Relaxed surfaces of Ti6OC5 (P4/mmm)

Miller indices refer to the conventional cell with roughly a = 3.0 Å, c = 12.8 Å. A slab's termination, or an adsorbate's site, needn't be the most stable one. Unless it was free, the lattice is the bulk crystal's, which may come from another functional.

A (001) slab with TiO beyond the crystal's formula (C5O2Ti7), relaxed in PBEsol:
14
Lattice="3.0289 0 0 0 3.0289 0 0 0 27.5565" pbc="T T F"
O 1.514 1.514 7.258
Ti 0 0 7.495
C 0 0 9.447
Ti 1.514 1.514 9.567
C 1.514 1.514 11.628
Ti 0 0 11.661
C 0 0 13.778
Ti 1.514 1.514 13.778
Ti 0 0 15.895
C 1.514 1.514 15.929
Ti 1.514 1.514 17.989
C 0 0 18.109
Ti 0 0 20.061
O 1.514 1.514 20.299
